Relaxed structures from a DFT study of these cases:
- a Si dangling bond (backed by two Si and one O) with P in place of the Si near the interface of HfO2 on Si(001)
- a Si dangling bond (backed by two Si and one O) near the interface of HfO2 on Si(001)

They can include metastable forms and reference structures, such as a clean host or a free molecule. Learned potentials proposed many of the starting structures, and made any amorphous part.

A periodic cell (H3Hf39O90PSi103), relaxed in r2SCAN:
236
Lattice="10.8885 0 0 0 10.8885 0 -0.3885 -0.5417 31.6355" pbc="T T T"
O 1.37 9.301 0.186
O 1.206 4.165 0.282
Si 7.625 8.373 0.378
Si 0.189 10.443 0.424
Si 5.311 10.672 0.421
Si 2.411 3.077 0.538
Si 0.016 5.235 0.648
P 2.468 8.144 0.566
Si 7.449 3.17 0.725
Si 5.833 4.964 0.713
Si 1.237 1.312 1.671
Si 9.319 9.471 1.686
Si 6.513 1.322 1.825
Si 9.315 4.047 1.907
Si 3.979 4.108 1.921
Si 1.197 6.831 1.946
Si 6.688 6.786 1.89
Si 3.84 9.446 1.864
Si 8.004 -0.018 3.093
Si 10.72 2.608 3.127
Si 2.536 0.013 3.175
Si 2.595 5.463 3.249
Si 5.257 8.113 3.206
Si 10.629 8.163 3.196
Si 5.218 2.657 3.275
Si 8.048 5.468 3.288
Si 9.347 1.307 4.526
Si 1.187 4.029 4.503
Si 1.146 9.53 4.526
Si 6.649 9.516 4.501
Si 3.873 1.314 4.616
Si 6.627 4.061 4.568
Si 3.91 6.804 4.626
Si 9.384 6.803 4.641
Si 5.287 -0.042 5.909
Si 10.688 -0.028 5.92
Si 2.521 2.704 5.932
Si 8.003 2.688 5.9
Si 5.269 5.414 5.949
Si 10.757 5.4 5.918
Si 2.513 8.172 5.917
Si 7.979 8.169 5.923
Si 1.159 1.341 7.277
Si 6.637 1.329 7.28
Si 3.896 4.054 7.305
Si 9.367 4.052 7.259
Si 1.199 6.774 7.301
Si 6.633 6.798 7.281
Si 3.907 9.503 7.268
Si 9.34 9.505 7.303
Si 2.546 -0.016 8.609
Si 5.272 2.686 8.65
Si 10.709 2.705 8.642
Si 8.012 5.43 8.605
Si 5.253 8.137 8.637
Si 7.984 -0.026 8.67
Si 2.554 5.421 8.681
Si 10.703 8.132 8.652
Si 3.882 1.324 10.003
Si 9.36 1.353 10.008
Si 1.176 4.047 10.031
Si 6.656 4.084 9.967
Si 3.933 6.778 10.033
Si 9.351 6.758 10.018
Si 1.208 9.505 9.977
Si 6.596 9.492 10.017
Si -0.133 -0.006 11.333
Si 8.014 2.752 11.339
Si 5.222 -0.034 11.376
Si 2.54 2.679 11.391
Si 5.304 5.399 11.373
Si 10.718 5.413 11.401
Si 7.942 8.09 11.357
Si 2.558 8.155 11.358
Si 6.579 1.429 12.623
Si 9.352 9.496 12.583
Si 3.935 4.035 12.723
Si 1.239 6.774 12.721
Si 1.191 1.325 12.791
Si 9.362 4.061 12.79
Si 6.621 6.73 12.804
Si 3.878 9.487 12.786
Si 7.986 0.047 13.806
Si 10.687 8.15 13.957
Si 5.27 2.697 14.132
Si 2.645 5.417 14.093
Si 5.216 8.086 14.14
Si 2.54 -0.029 14.191
Si -0.128 2.728 14.167
Si 7.995 5.371 14.205
Si 6.682 9.595 15.15
Si 9.239 1.321 15.302
Si 9.468 6.767 15.412
Si 1.118 9.42 15.43
Si 1.311 4.093 15.516
Si 3.962 1.304 15.565
Si 6.594 4.023 15.607
Si 3.921 6.725 15.64
Si 8.112 8.343 16.433
Si 10.325 10.602 16.559
Si 0.338 5.866 16.72
Si 1.982 7.62 16.661
Si 5.553 -0.016 16.75
Si 7.682 2.293 16.789
Si 2.912 2.963 16.892
Si 5.144 5.204 17.107
O 9.177 9.487 17.199
O 6.637 1.107 17.329
O 6.976 7.65 17.326
O 4.03 4.019 17.571
O 10.587 0.427 18.022
H 8.382 2.837 17.979
O 5.003 9.89 17.962
H 2.165 8.053 18.065
O -0.015 5.415 18.231
O 2.349 2.323 18.287
O 5.735 5.757 18.534
Hf 5.976 8 19.036
Hf 9.227 10.231 19.31
O 7.718 8.98 19.404
Hf 0.994 1.397 19.463
O 1.673 10.294 19.541
O 3.909 7.89 19.578
Hf 3.677 10 19.705
O 10.574 2.839 19.786
O 8.578 6.148 19.847
O 8.083 0.899 19.883
O 4.328 1.063 19.93
O 5.975 3.013 20.031
Hf 10.116 4.859 19.974
Hf 3.94 3.171 20.203
O 10.116 8.744 20.305
Hf 6.831 4.956 20.445
O 2.482 4.56 20.483
O 5.492 9.729 20.621
O 8.505 3.776 20.66
O 6.519 7.128 20.747
O 10.486 0.378 20.785
Hf 6.245 0.901 20.773
O 2.086 1.97 21.069
O 4.817 5.061 21.052
Hf 3.339 6.619 21.138
Hf 8.386 7.85 21.174
Hf 9.211 2.009 21.385
O 0.352 5.279 21.548
Hf 0.86 9.582 21.479
O 1.524 7.648 21.578
O 2.953 10.071 21.635
O 7.635 9.895 21.884
O 7.311 1.942 22.186
O 4.046 2.884 22.237
Hf 1.668 3.812 22.288
O 4.424 7.671 22.329
O 9.146 6.352 22.417
O 6.906 4.943 22.495
O 5.247 0.472 22.644
O -0.221 2.828 22.561
Hf 3.201 0.869 22.745
Hf 5.707 9.115 22.751
O 3.04 5.439 22.934
O 10.193 8.74 22.855
Hf 0.169 6.769 23.003
Hf 5.02 4.532 23.221
O 7.423 7.964 23.246
O 1.079 -0.238 23.262
O 9.225 0.775 23.403
O 2.045 2.263 23.685
Hf 8.628 9.758 23.72
Hf 7.848 6.008 24.019
Hf 0.214 1.485 24.093
Hf 6.795 1.489 24.1
O 0.873 5.046 24.065
O 1.647 7.737 24.346
O 5.981 3.244 24.4
O 6.684 10.357 24.426
O 3.31 -0.245 24.495
O 5.74 5.993 24.514
O 9.947 6.66 24.842
O 4.978 8.594 24.753
Hf 2.627 6.001 24.957
O 3.674 4.248 25.092
O 8.559 4.42 25.221
Hf 1.666 9.583 25.269
O 0.265 2.866 25.546
O 5.145 1.333 25.603
O 8.871 9.62 25.71
O 0.731 0.405 25.799
O 8.007 1.515 25.773
Hf 10.533 4.81 25.775
O 7.666 7.048 25.839
Hf 4.789 10.274 25.9
Hf 5.689 7.259 26.094
Hf 4.4 2.999 26.402
O 3.679 6.838 26.491
O 1.428 5.673 26.557
Hf 9.421 7.774 26.575
O 0.358 8.715 26.732
O 3.06 9.493 26.788
Hf 7.822 3.284 26.86
O 5.962 4.179 26.898
O 6.24 9.197 27.052
Hf 8.026 -0.139 27.322
O 2.527 2.694 27.344
Hf 0.497 1.829 27.367
O 9.798 3.387 27.366
O 9.907 5.997 27.517
O 4.51 0.315 27.946
O 9.832 0.502 27.879
O 7.111 1.693 28.031
Hf 2.373 6.679 28.137
O 6.144 6.724 28.106
O 8.913 8.902 28.219
O 1.45 0.223 28.551
O 3.706 5.282 28.672
Hf -0.052 9.717 28.688
O 4.752 2.944 28.772
O 7.848 4.319 28.753
Hf 3.133 9.931 28.82
Hf 5.88 4.884 28.881
Hf 10.12 4.634 29.026
O 1.649 8.467 29.008
O 0.553 2.979 29.1
O 6.942 -0.456 29.203
Hf 2.531 3.622 29.157
O 1.231 5.37 29.184
O 4.369 8.405 29.21
Hf 6.354 8.47 29.173
Hf 5.648 1.158 29.284
O 7.481 7.354 30.488
O 10.262 10.192 30.536
O 4.401 -0.07 30.63
O 2.791 2.429 30.745
O 5.374 4.863 30.795
H 7.266 2.293 30.879
O 9.799 5.15 30.914
O 6.058 8.996 31.584

A periodic cell (H3Hf39O90PSi103, charge +2), relaxed in r2SCAN:
236
Lattice="10.8885 0 0 0 10.8885 0 -0.3885 -0.5417 31.6355" pbc="T T T"
O 1.368 9.325 0.197
O 1.194 4.179 0.306
Si 7.627 8.398 0.381
Si 0.18 10.463 0.414
Si 5.321 10.702 0.417
Si 2.405 3.097 0.533
Si 0 5.25 0.639
P 2.458 8.174 0.581
Si 7.451 3.19 0.719
Si 5.834 4.981 0.706
Si 1.229 1.331 1.661
Si 9.318 9.494 1.687
Si 6.514 1.349 1.827
Si 3.979 4.125 1.918
Si 9.305 4.067 1.908
Si 1.19 6.847 1.938
Si 6.687 6.806 1.887
Si 3.846 9.473 1.856
Si 8 0.006 3.093
Si 10.714 2.627 3.121
Si 2.524 0.035 3.167
Si 2.587 5.48 3.241
Si 5.254 8.134 3.199
Si 10.621 8.189 3.193
Si 5.215 2.68 3.275
Si 8.04 5.489 3.287
Si 9.35 1.321 4.516
Si 1.185 4.041 4.49
Si 1.149 9.541 4.512
Si 6.65 9.531 4.491
Si 3.873 1.325 4.601
Si 6.629 4.075 4.564
Si 3.911 6.817 4.61
Si 9.386 6.816 4.63
Si 5.282 -0.028 5.904
Si 10.684 -0.014 5.919
Si 2.516 2.719 5.923
Si 8.001 2.703 5.899
Si 5.265 5.431 5.944
Si 10.755 5.413 5.913
Si 2.511 8.184 5.912
Si 7.976 8.188 5.917
Si 9.374 4.059 7.247
Si 1.167 1.346 7.261
Si 6.641 1.335 7.267
Si 3.899 4.06 7.286
Si 1.204 6.78 7.285
Si 6.64 6.806 7.266
Si 3.912 9.508 7.254
Si 9.345 9.511 7.291
Si 2.547 -0.01 8.608
Si 5.271 2.696 8.645
Si 10.712 2.714 8.64
Si 8.013 5.439 8.603
Si 5.256 8.145 8.633
Si 10.706 8.139 8.65
Si 7.983 -0.015 8.67
Si 2.555 5.427 8.677
Si 3.89 1.328 9.987
Si 9.368 1.356 9.993
Si 1.186 4.048 10.018
Si 6.658 4.087 9.952
Si 3.938 6.78 10.014
Si 9.359 6.76 10.004
Si 1.211 9.508 9.965
Si 6.604 9.493 10.005
Si -0.132 -0.001 11.335
Si 8.016 2.759 11.339
Si 5.224 -0.03 11.378
Si 2.546 2.681 11.396
Si 5.306 5.404 11.372
Si 10.721 5.416 11.404
Si 7.946 8.095 11.361
Si 2.561 8.156 11.354
Si 6.584 1.43 12.608
Si 9.364 9.492 12.577
Si 3.946 4.035 12.709
Si 1.25 6.768 12.709
Si 1.196 1.324 12.782
Si 9.366 4.062 12.78
Si 6.63 6.73 12.794
Si 3.88 9.487 12.77
Si 7.994 0.049 13.826
Si 10.696 8.15 13.967
Si 5.284 2.702 14.139
Si 2.651 5.416 14.102
Si 5.215 8.085 14.141
Si 2.542 -0.033 14.194
Si -0.131 2.726 14.166
Si 7.994 5.372 14.213
Si 6.662 9.603 15.135
Si 9.241 1.333 15.31
Si 9.464 6.77 15.402
Si 1.122 9.422 15.435
Si 3.964 1.311 15.533
Si 1.298 4.097 15.493
Si 6.599 4.029 15.608
Si 3.923 6.732 15.636
Si 8.095 8.352 16.458
Si 10.322 -0.283 16.573
Si 0.337 5.873 16.737
Si 1.991 7.63 16.674
Si 5.547 -0.01 16.766
Si 7.686 2.304 16.811
Si 2.9 2.963 16.89
Si 5.139 5.21 17.116
O 9.165 9.49 17.181
O 6.633 1.115 17.311
O 6.945 7.652 17.308
O 4.017 4.025 17.523
O 4.985 9.894 17.943
O 10.582 0.418 18.028
H 8.378 2.843 18.004
H 2.19 8.057 18.075
O 2.326 2.293 18.245
O -0.008 5.401 18.229
O 5.724 5.755 18.534
Hf 5.973 7.989 19.071
Hf 9.23 10.228 19.33
O 7.731 8.962 19.385
Hf 1.003 1.395 19.484
O 1.671 10.287 19.536
O 3.91 7.882 19.574
Hf 3.673 9.996 19.718
O 10.576 2.832 19.781
O 8.579 6.133 19.833
O 8.087 0.899 19.875
O 4.346 1.052 19.922
O 5.994 3.009 20.023
Hf 10.116 4.848 19.992
Hf 3.969 3.159 20.262
O 10.126 8.732 20.3
O 2.499 4.543 20.49
Hf 6.846 4.938 20.471
O 5.506 9.704 20.599
O 8.52 3.768 20.688
O 10.49 0.37 20.788
Hf 6.257 0.873 20.78
O 6.53 7.113 20.758
O 2.106 1.964 21.072
O 4.831 5.045 21.072
Hf 3.341 6.604 21.149
Hf 8.403 7.843 21.179
Hf 9.214 1.995 21.404
O 0.365 5.274 21.547
Hf 0.865 9.568 21.485
O 1.534 7.638 21.58
O 2.958 10.06 21.634
O 7.65 9.888 21.864
O 7.307 1.926 22.188
O 4.08 2.855 22.267
Hf 1.668 3.807 22.3
O 4.429 7.664 22.327
O 9.153 6.339 22.406
O 6.918 4.927 22.509
O 5.249 0.434 22.639
O -0.212 2.821 22.561
Hf 3.204 0.847 22.767
O 10.197 8.73 22.844
Hf 5.716 9.099 22.758
O 3.048 5.428 22.938
Hf 0.175 6.763 23.007
Hf 5.033 4.525 23.247
O 7.439 7.962 23.242
O 1.087 -0.246 23.262
O 9.236 0.771 23.391
O 2.05 2.255 23.687
Hf 8.636 9.757 23.72
Hf 7.859 6.007 24.022
Hf 0.22 1.476 24.1
Hf 6.796 1.485 24.107
O 0.877 5.037 24.063
O 1.647 7.728 24.348
O 6.008 3.249 24.431
O 6.703 10.349 24.424
O 3.308 -0.264 24.503
O 5.748 5.996 24.513
O 4.988 8.592 24.749
O 9.948 6.656 24.837
Hf 2.631 5.994 24.959
O 3.683 4.242 25.092
O 8.565 4.419 25.215
Hf 1.668 9.57 25.28
O 0.27 2.858 25.549
O 5.137 1.325 25.58
O 8.897 9.619 25.705
O 0.734 0.393 25.803
O 8.018 1.511 25.764
Hf 10.535 4.8 25.772
O 7.668 7.047 25.84
Hf 4.795 10.268 25.901
Hf 5.691 7.255 26.095
Hf 4.403 2.99 26.403
O 3.678 6.836 26.49
O 1.427 5.661 26.552
Hf 9.422 7.768 26.575
Hf 7.816 3.29 26.846
O 0.371 8.696 26.752
O 3.069 9.48 26.794
O 5.954 4.188 26.901
O 6.252 9.201 27.046
Hf 8.034 -0.132 27.311
O 2.529 2.695 27.342
Hf 0.499 1.826 27.371
O 9.792 3.381 27.362
O 9.908 5.989 27.511
O 4.509 0.325 27.935
O 9.837 0.496 27.88
O 7.104 1.699 28.009
Hf 2.352 6.675 28.126
O 6.146 6.731 28.105
O 8.909 8.897 28.216
O 1.451 0.219 28.556
O 7.843 4.322 28.748
O 3.696 5.296 28.676
Hf -0.046 9.713 28.682
O 4.749 2.954 28.777
Hf 3.141 9.93 28.816
Hf 5.876 4.892 28.875
Hf 10.108 4.629 29.018
O 1.665 8.465 29.023
O 0.551 2.98 29.101
Hf 2.529 3.631 29.147
O 6.952 -0.441 29.199
O 1.22 5.372 29.186
O 4.412 8.449 29.243
Hf 6.388 8.482 29.155
Hf 5.65 1.165 29.268
O 7.493 7.375 30.5
O 10.249 10.197 30.531
O 4.412 -0.031 30.643
O 2.788 2.451 30.751
O 5.37 4.882 30.796
H 7.289 2.308 30.883
O 9.783 5.158 30.911
O 6.075 9.029 31.619

A periodic cell (H3Hf39O90PSi103, charge +1, net moment 1 μB), relaxed in r2SCAN:
236
Lattice="10.8885 0 0 0 10.8885 0 -0.3885 -0.5417 31.6355" pbc="T T T"
O 1.369 9.308 0.193
O 1.201 4.167 0.294
Si 7.625 8.38 0.381
Si 0.186 10.448 0.423
Si 5.313 10.68 0.421
Si 2.409 3.082 0.537
Si 0.011 5.24 0.647
P 2.465 8.152 0.568
Si 7.449 3.176 0.724
Si 5.832 4.969 0.712
Si 1.234 1.318 1.667
Si 9.318 9.477 1.687
Si 6.512 1.33 1.826
Si 3.978 4.112 1.921
Si 9.311 4.053 1.907
Si 1.195 6.836 1.943
Si 6.686 6.791 1.89
Si 3.841 9.452 1.861
Si 8.002 -0.011 3.093
Si 10.718 2.613 3.124
Si 2.532 0.018 3.172
Si 2.592 5.468 3.247
Si 5.255 8.119 3.204
Si 10.627 8.17 3.195
Si 5.217 2.663 3.275
Si 8.045 5.473 3.288
Si 9.347 1.312 4.521
Si 1.185 4.034 4.497
Si 1.144 9.535 4.521
Si 6.647 9.521 4.497
Si 3.87 1.318 4.61
Si 6.625 4.066 4.566
Si 3.908 6.809 4.62
Si 9.383 6.808 4.636
Si 5.284 -0.038 5.907
Si 10.685 -0.023 5.92
Si 2.518 2.709 5.929
Si 8.001 2.693 5.9
Si 5.266 5.42 5.947
Si 10.754 5.404 5.916
Si 2.511 8.176 5.916
Si 7.976 8.175 5.921
Si 1.159 1.345 7.27
Si 6.636 1.332 7.274
Si 3.893 4.058 7.297
Si 9.367 4.056 7.254
Si 1.197 6.777 7.293
Si 6.632 6.802 7.275
Si 3.905 9.507 7.262
Si 9.338 9.509 7.298
Si 2.543 -0.013 8.61
Si 5.269 2.691 8.649
Si 10.708 2.71 8.643
Si 8.01 5.434 8.606
Si 5.251 8.141 8.636
Si 7.981 -0.021 8.672
Si 2.551 5.423 8.68
Si 10.701 8.135 8.652
Si 3.881 1.329 9.996
Si 9.359 1.356 10.002
Si 1.176 4.05 10.026
Si 6.652 4.087 9.961
Si 3.93 6.781 10.024
Si 9.349 6.761 10.012
Si 1.204 9.509 9.972
Si 6.595 9.495 10.012
Si -0.137 -0.002 11.336
Si 8.011 2.756 11.342
Si 5.219 -0.031 11.38
Si 2.539 2.681 11.396
Si 5.3 5.403 11.374
Si 10.715 5.416 11.405
Si 7.939 8.094 11.361
Si 2.555 8.157 11.358
Si 6.576 1.432 12.617
Si 9.353 9.496 12.581
Si 3.936 4.037 12.717
Si 1.24 6.773 12.717
Si 1.188 1.327 12.788
Si 9.359 4.064 12.787
Si 6.62 6.732 12.801
Si 3.873 9.489 12.779
Si 7.985 0.049 13.82
Si 10.687 8.152 13.966
Si 5.272 2.702 14.139
Si 2.643 5.418 14.101
Si 5.21 8.088 14.143
Si 2.536 -0.029 14.196
Si -0.135 2.729 14.169
Si 7.989 5.374 14.211
Si 6.666 9.601 15.144
Si 9.235 1.33 15.309
Si 9.46 6.77 15.409
Si 1.115 9.423 15.436
Si 1.299 4.097 15.506
Si 3.958 1.31 15.55
Si 6.592 4.029 15.611
Si 3.917 6.731 15.641
Si 8.098 8.35 16.45
Si 10.319 -0.282 16.57
Si 0.332 5.872 16.732
Si 1.982 7.627 16.671
Si 5.545 -0.011 16.762
Si 7.679 2.301 16.803
Si 2.901 2.965 16.894
Si 5.137 5.21 17.115
O 9.166 9.49 17.192
O 6.63 1.113 17.321
O 6.955 7.652 17.319
O 4.019 4.024 17.547
O 10.58 0.423 18.029
H 8.374 2.843 17.995
O 4.99 9.894 17.955
H 2.174 8.055 18.073
O -0.016 5.409 18.232
O 2.332 2.309 18.268
O 5.724 5.757 18.537
Hf 5.971 7.995 19.059
Hf 9.225 10.23 19.325
O 7.723 8.97 19.397
Hf 0.996 1.397 19.478
O 1.669 10.292 19.541
O 3.907 7.887 19.579
Hf 3.672 9.999 19.715
O 10.571 2.836 19.786
O 8.575 6.14 19.843
O 8.082 0.9 19.883
O 4.335 1.059 19.929
O 5.982 3.012 20.032
Hf 10.113 4.854 19.988
Hf 3.952 3.166 20.24
O 10.118 8.739 20.306
O 2.488 4.553 20.491
Hf 6.837 4.947 20.464
O 5.497 9.717 20.612
O 8.51 3.772 20.68
O 10.485 0.374 20.79
Hf 6.248 0.888 20.781
O 6.522 7.121 20.757
O 2.093 1.968 21.074
O 4.822 5.053 21.067
Hf 3.338 6.613 21.148
Hf 8.392 7.847 21.181
Hf 9.21 2.002 21.4
Hf 0.86 9.575 21.486
O 0.356 5.278 21.551
O 1.527 7.644 21.582
O 2.953 10.066 21.638
O 7.643 9.89 21.876
O 7.307 1.934 22.193
O 4.06 2.87 22.257
Hf 1.665 3.812 22.299
O 4.425 7.669 22.332
O 9.148 6.346 22.415
O 6.91 4.934 22.507
O 5.244 0.453 22.645
O -0.219 2.826 22.565
Hf 3.199 0.857 22.761
Hf 5.71 9.108 22.759
O 3.041 5.436 22.94
O 10.195 8.737 22.854
Hf 0.17 6.767 23.009
Hf 5.024 4.53 23.239
O 7.43 7.964 23.247
O 1.083 -0.239 23.264
O 9.23 0.773 23.4
O 2.045 2.261 23.69
Hf 8.631 9.758 23.724
Hf 7.853 6.008 24.026
Hf 0.215 1.482 24.101
Hf 6.794 1.487 24.11
O 0.874 5.042 24.068
O 1.645 7.734 24.35
O 5.986 3.245 24.421
O 6.694 10.354 24.425
O 3.307 -0.252 24.504
O 5.743 5.996 24.518
O 9.946 6.658 24.843
O 4.982 8.595 24.755
Hf 2.627 6 24.963
O 3.677 4.248 25.096
O 8.561 4.42 25.223
Hf 1.664 9.577 25.28
O 5.143 1.327 25.599
O 0.266 2.864 25.551
O 8.882 9.621 25.712
O 0.73 0.4 25.804
O 8.012 1.514 25.772
Hf 10.534 4.807 25.779
O 7.667 7.049 25.843
Hf 4.788 10.271 25.907
Hf 5.69 7.258 26.099
Hf 4.404 2.997 26.404
O 3.678 6.84 26.494
O 1.427 5.671 26.56
Hf 9.421 7.772 26.579
O 0.362 8.708 26.744
O 3.061 9.489 26.796
Hf 7.821 3.287 26.86
O 5.961 4.184 26.903
O 6.244 9.199 27.053
Hf 8.029 -0.136 27.322
O 2.529 2.695 27.345
Hf 0.498 1.829 27.373
O 9.796 3.386 27.369
O 9.907 5.994 27.518
O 4.509 0.318 27.947
O 9.833 0.501 27.883
O 7.107 1.695 28.025
Hf 2.367 6.679 28.139
O 6.146 6.728 28.108
O 8.911 8.901 28.221
O 1.45 0.222 28.557
O 3.704 5.288 28.675
Hf -0.051 9.717 28.69
O 4.752 2.948 28.776
O 7.846 4.319 28.755
Hf 3.134 9.932 28.826
Hf 5.879 4.888 28.882
Hf 10.118 4.633 29.027
O 1.654 8.467 29.019
O 0.554 2.981 29.104
O 6.945 -0.45 29.205
Hf 2.532 3.626 29.154
O 1.228 5.372 29.188
O 4.382 8.419 29.223
Hf 6.365 8.474 29.17
Hf 5.648 1.161 29.281
O 7.484 7.359 30.494
O 10.256 10.194 30.538
O 4.402 -0.058 30.637
O 2.791 2.436 30.749
O 5.369 4.869 30.798
H 7.275 2.298 30.881
O 9.794 5.154 30.916
O 6.063 9.006 31.599

A periodic cell (H3Hf39O90PSi103), relaxed in HSE06:
236
Lattice="10.8885 0 0 0 10.8885 0 -0.3885 -0.5417 31.6355" pbc="T T T"
O 1.372 9.308 0.226
O 1.197 4.16 0.322
Si 7.622 8.39 0.401
Si 0.194 10.448 0.435
Si 5.314 10.685 0.442
Si 2.406 3.082 0.562
P 2.466 8.155 0.597
Si 5.836 4.968 0.734
Si 0.014 5.239 0.664
Si 7.447 3.179 0.767
Si 1.232 1.319 1.69
Si 9.319 9.483 1.703
Si 6.509 1.329 1.855
Si 3.979 4.113 1.938
Si 9.314 4.06 1.93
Si 6.684 6.796 1.905
Si 3.837 9.457 1.883
Si 1.194 6.837 1.963
Si 8.004 -0.011 3.111
Si 10.717 2.615 3.142
Si 2.532 0.021 3.192
Si 5.253 8.12 3.22
Si 10.624 8.17 3.209
Si 5.212 2.664 3.293
Si 2.593 5.469 3.262
Si 8.043 5.478 3.303
Si 9.345 1.315 4.539
Si 1.185 4.035 4.513
Si 1.141 9.535 4.535
Si 6.647 9.521 4.512
Si 3.868 1.321 4.631
Si 6.623 4.068 4.577
Si 3.906 6.81 4.637
Si 9.379 6.81 4.654
Si 5.283 -0.039 5.915
Si 10.684 -0.024 5.928
Si 2.516 2.71 5.941
Si 7.997 2.694 5.906
Si 10.753 5.405 5.923
Si 2.507 8.176 5.923
Si 7.973 8.175 5.932
Si 5.264 5.419 5.956
Si 1.154 1.345 7.281
Si 6.633 1.333 7.283
Si 3.892 4.058 7.309
Si 9.362 4.056 7.261
Si 1.194 6.778 7.303
Si 6.628 6.802 7.284
Si 3.902 9.507 7.27
Si 9.335 9.51 7.308
Si 2.541 -0.014 8.607
Si 5.266 2.689 8.649
Si 10.702 2.708 8.641
Si 8.007 5.433 8.603
Si 5.246 8.139 8.635
Si 7.978 -0.021 8.67
Si 2.548 5.424 8.68
Si 10.698 8.134 8.651
Si 3.877 1.324 9.998
Si 9.354 1.355 10.004
Si 1.17 4.049 10.026
Si 6.65 4.086 9.962
Si 3.927 6.781 10.028
Si 9.345 6.759 10.013
Si 1.202 9.508 9.972
Si 6.59 9.495 10.011
Si 10.748 -0.005 11.324
Si 8.008 2.755 11.331
Si 7.934 8.091 11.345
Si 2.551 8.156 11.349
Si 5.215 -0.034 11.368
Si 2.532 2.677 11.379
Si 5.297 5.399 11.363
Si 10.711 5.413 11.393
Si 6.573 1.43 12.609
Si 9.343 9.495 12.569
Si 3.927 4.032 12.705
Si 1.232 6.774 12.708
Si 1.184 1.324 12.778
Si 9.355 4.061 12.78
Si 6.615 6.731 12.791
Si 3.871 9.487 12.775
Si 7.977 0.044 13.79
Si 10.678 8.149 13.939
Si 5.261 2.697 14.111
Si 2.636 5.413 14.072
Si 5.208 8.083 14.123
Si 2.531 -0.031 14.176
Si -0.135 2.727 14.15
Si 7.987 5.373 14.188
Si 6.671 9.594 15.134
Si 9.235 1.315 15.281
Si 9.46 6.769 15.394
Si 1.107 9.416 15.409
Si 3.955 1.305 15.54
Si 1.304 4.094 15.493
Si 6.583 4.025 15.582
Si 3.913 6.716 15.612
Si 8.105 8.348 16.416
Si 10.317 10.596 16.547
Si 1.975 7.611 16.628
Si 5.542 -0.013 16.73
Si 0.327 5.862 16.698
Si 7.671 2.292 16.752
Si 2.904 2.962 16.865
Si 5.133 5.202 17.085
O 9.168 9.487 17.186
O 6.626 1.111 17.291
O 6.972 7.667 17.316
O 4.02 4.017 17.536
H 8.368 2.831 17.944
O 10.586 0.412 18.01
H 2.176 8.039 18.03
O 4.993 9.907 17.951
O 2.332 2.312 18.248
O -0.033 5.411 18.204
O 5.723 5.756 18.509
Hf 5.977 7.998 19.029
Hf 9.227 10.226 19.302
Hf 1 1.395 19.448
O 7.725 8.967 19.406
O 1.679 10.299 19.535
O 3.912 7.899 19.573
Hf 3.685 10.006 19.705
O 10.576 2.833 19.78
O 8.084 0.887 19.888
O 4.332 1.069 19.943
O 8.584 6.138 19.858
Hf 10.12 4.851 19.959
O 5.975 3.011 20.051
Hf 3.945 3.175 20.224
O 10.112 8.748 20.309
O 2.491 4.57 20.49
Hf 6.837 4.951 20.456
O 5.498 9.734 20.614
O 8.513 3.77 20.651
O 6.522 7.115 20.73
O 10.492 0.377 20.768
Hf 6.248 0.901 20.781
O 2.093 1.985 21.052
O 4.822 5.06 21.058
Hf 3.345 6.623 21.139
Hf 8.383 7.844 21.17
Hf 9.217 2.005 21.377
O 0.347 5.277 21.54
Hf 0.859 9.582 21.473
O 1.525 7.648 21.577
O 2.948 10.076 21.627
O 7.631 9.883 21.89
O 7.324 1.927 22.195
O 4.041 2.889 22.246
Hf 1.665 3.816 22.285
O 4.43 7.677 22.324
O 9.148 6.359 22.425
O 6.908 4.938 22.501
O 5.245 0.471 22.645
O -0.218 2.822 22.555
Hf 3.196 0.867 22.742
Hf 5.71 9.117 22.756
O 3.044 5.448 22.934
O 10.202 8.742 22.856
Hf 0.169 6.771 23
Hf 5.019 4.538 23.227
O 7.424 7.96 23.243
O 1.091 -0.234 23.256
O 9.244 0.761 23.4
O 2.043 2.263 23.672
Hf 8.629 9.754 23.717
Hf 7.853 6.007 24.025
Hf 0.218 1.484 24.089
Hf 6.784 1.487 24.107
O 0.878 5.05 24.063
O 1.645 7.737 24.348
O 5.957 3.235 24.408
O 6.688 10.356 24.42
O 3.318 -0.251 24.492
O 5.754 5.989 24.521
O 9.949 6.651 24.845
O 4.99 8.589 24.759
Hf 2.624 6.005 24.955
O 3.678 4.26 25.087
O 8.564 4.417 25.233
Hf 1.672 9.586 25.266
O 0.266 2.861 25.546
O 5.146 1.324 25.613
O 8.87 9.611 25.709
O 0.742 0.407 25.791
O 7.997 1.511 25.774
Hf 10.537 4.806 25.777
O 7.673 7.046 25.842
Hf 4.794 10.266 25.901
Hf 5.699 7.253 26.103
Hf 4.408 3.004 26.388
O 3.682 6.835 26.491
O 1.434 5.673 26.556
Hf 9.433 7.771 26.572
O 0.36 8.723 26.728
O 3.065 9.496 26.784
Hf 7.835 3.277 26.875
O 5.971 4.16 26.913
O 6.242 9.183 27.055
Hf 8.041 -0.146 27.326
O 2.544 2.691 27.345
Hf 0.512 1.825 27.364
O 9.813 3.389 27.369
O 9.92 5.993 27.519
O 9.848 0.497 27.876
O 4.527 0.296 27.954
O 7.135 1.682 28.045
Hf 2.382 6.663 28.136
O 6.146 6.713 28.117
O 8.931 8.903 28.215
O 1.46 0.215 28.549
O 3.717 5.266 28.673
Hf -0.041 9.716 28.689
O 4.763 2.929 28.789
O 7.856 4.312 28.754
Hf 3.141 9.924 28.813
Hf 5.883 4.867 28.895
Hf 10.137 4.63 29.03
O 1.661 8.457 28.995
O 0.568 2.975 29.093
O 6.954 -0.47 29.198
Hf 2.544 3.61 29.163
O 1.248 5.356 29.186
O 4.379 8.411 29.222
Hf 6.358 8.463 29.176
Hf 5.664 1.143 29.285
O 7.476 7.374 30.513
O 10.286 10.187 30.543
O 4.424 -0.059 30.647
O 2.778 2.439 30.769
O 5.388 4.844 30.811
H 7.271 2.298 30.924
O 9.817 5.139 30.918
O 6.061 9.011 31.621
